Relaxed structures from a DFT study of C on N's site in AlN (P63mc)

They can include metastable forms, forms that only their symmetry keeps from distorting, and reference structures, such as a clean host or a free molecule. Many lattices were held, and may come from another functional. Learned potentials proposed many of the starting structures, and made any amorphous part.

A supercell with the defect (80 Al, 1 C and 79 N atoms, charge +2, net moment 3 μB), relaxed in HSE06:
160
Lattice="-12.4285 0 0 6.2142 -5.3817 9.9579 -1.5536 13.4542 0" pbc="T T T"
Al -12.46 1.802 0.003
Al -3.076 1.801 0.004
Al -10.899 4.518 0.003
Al -7.768 4.502 0.01
Al -4.636 4.515 0.003
Al -1.554 4.489 0.003
Al -12.435 7.175 0.002
Al -9.321 7.176 0.001
Al -6.213 7.174 0
Al -3.103 7.183 0.01
Al -10.889 9.83 0.001
Al -7.754 9.831 0.001
Al -4.656 9.863 0.008
Al -1.559 9.865 0.008
Al -12.441 12.549 0.008
Al -6.202 12.548 0.007
Al -3.107 12.551 0
Al -9.513 1.908 0.069
Al -6.024 1.907 0.07
Al -9.322 12.333 0.069
N -10.872 -0.894 1.9
N -7.768 -0.899 1.904
N -4.663 -0.894 1.9
N -1.553 -0.893 1.899
N -9.323 1.796 1.904
N -6.213 1.796 1.905
N -3.11 1.792 1.897
N 0.003 1.792 1.896
N -10.872 4.482 1.897
N -7.768 4.484 1.901
N -4.664 4.479 1.898
N -1.553 4.479 1.9
N -9.321 7.176 1.899
N -6.217 7.173 1.9
N -3.107 7.176 1.919
N 0.003 7.173 1.901
N -10.873 9.871 1.897
N -7.77 9.871 1.897
N -4.659 9.866 1.917
N -1.555 9.866 1.918
Al -10.892 0.887 2.512
Al -7.768 0.898 2.503
Al -4.643 0.887 2.511
Al -1.553 0.898 2.495
Al -9.32 3.612 2.513
Al -6.218 3.611 2.512
Al -3.105 3.589 2.494
Al 0.001 3.589 2.494
Al -10.873 6.281 2.493
Al -7.77 6.284 2.493
Al -4.666 6.277 2.485
Al -1.547 6.273 2.484
Al -9.321 8.967 2.492
Al -6.218 8.964 2.484
Al -3.107 8.969 2.499
Al 0.005 8.963 2.485
Al -10.894 11.651 2.51
Al -7.748 11.652 2.51
Al -4.656 11.666 2.484
Al -1.557 11.666 2.485
N -9.32 -1.791 4.396
N -6.216 -1.79 4.396
N -3.111 -1.779 4.385
N 0.004 -1.779 4.386
N -7.769 0.898 4.385
N -4.664 0.902 4.396
N -1.553 0.902 4.39
N 1.557 0.901 4.396
N -9.32 3.587 4.396
N -6.218 3.586 4.396
N -3.108 3.588 4.391
N 0.004 3.586 4.391
N -7.77 6.276 4.391
N -4.67 6.27 4.387
N -1.545 6.27 4.387
N 1.556 6.276 4.391
N -9.321 8.969 4.389
N -6.226 8.967 4.385
N -3.107 8.971 4.443
N 0.012 8.967 4.386
Al -3.107 7.136 4.928
Al -4.694 9.887 4.929
Al -1.52 9.886 4.929
Al -7.768 -0.893 4.989
Al -4.666 -0.889 4.985
Al -1.553 -0.887 4.975
Al 1.559 -0.889 4.986
Al -9.32 1.798 4.991
Al -6.218 1.795 4.99
Al -3.105 1.797 4.984
Al 0 1.797 4.985
Al -7.77 4.487 4.99
Al -4.662 4.475 4.982
Al -1.549 4.474 4.977
Al 1.553 4.484 4.986
Al -9.322 7.173 4.979
Al -6.222 7.171 4.974
Al 0.007 7.17 4.973
Al -7.777 9.866 4.979
Al 1.562 9.866 4.979
N -6.217 -3.585 6.879
N -3.13 -3.574 6.859
N 0.022 -3.574 6.859
N 3.109 -3.586 6.879
N -7.768 -0.894 6.884
N -4.664 -0.894 6.882
N -1.554 -0.898 6.878
N 1.557 -0.893 6.883
N -6.218 1.793 6.884
N -3.107 1.793 6.881
N 0.002 1.792 6.883
N 3.11 1.796 6.885
N -7.769 4.485 6.885
N -4.663 4.479 6.882
N -1.552 4.479 6.88
N 1.555 4.483 6.884
N -3.107 7.149 6.86
N -9.321 7.175 6.881
N -6.214 7.176 6.879
N 0 7.175 6.879
Al -3.107 8.97 7.108
Al -6.231 8.964 7.45
Al 0.016 8.963 7.45
Al -6.217 -1.79 7.466
Al -3.11 -1.774 7.452
Al 0.003 -1.774 7.453
Al 3.11 -1.791 7.467
Al -7.77 0.899 7.477
Al -4.663 0.904 7.466
Al -1.553 0.903 7.467
Al 1.558 0.904 7.47
Al -6.221 3.585 7.47
Al -3.106 3.584 7.465
Al 0.006 3.584 7.467
Al 3.107 3.589 7.476
Al -7.772 6.275 7.469
Al -4.675 6.266 7.452
Al -1.539 6.265 7.45
Al 1.558 6.274 7.468
Al 3.107 8.966 7.458
C -1.554 -4.484 9.312
N -4.676 -4.49 9.358
N 1.568 -4.49 9.358
N 4.661 -4.493 9.361
N -6.213 -1.794 9.37
N -3.112 -1.773 9.359
N 0.004 -1.775 9.36
N 3.106 -1.796 9.37
N -4.662 0.909 9.366
N -1.553 0.898 9.368
N 1.558 0.907 9.372
N 4.657 0.897 9.377
N -6.224 3.586 9.372
N -3.107 3.591 9.369
N 0.009 3.585 9.371
N 3.108 3.59 9.379
N -7.767 6.278 9.373
N -4.673 6.267 9.359
N -1.541 6.267 9.359
N 1.552 6.277 9.373
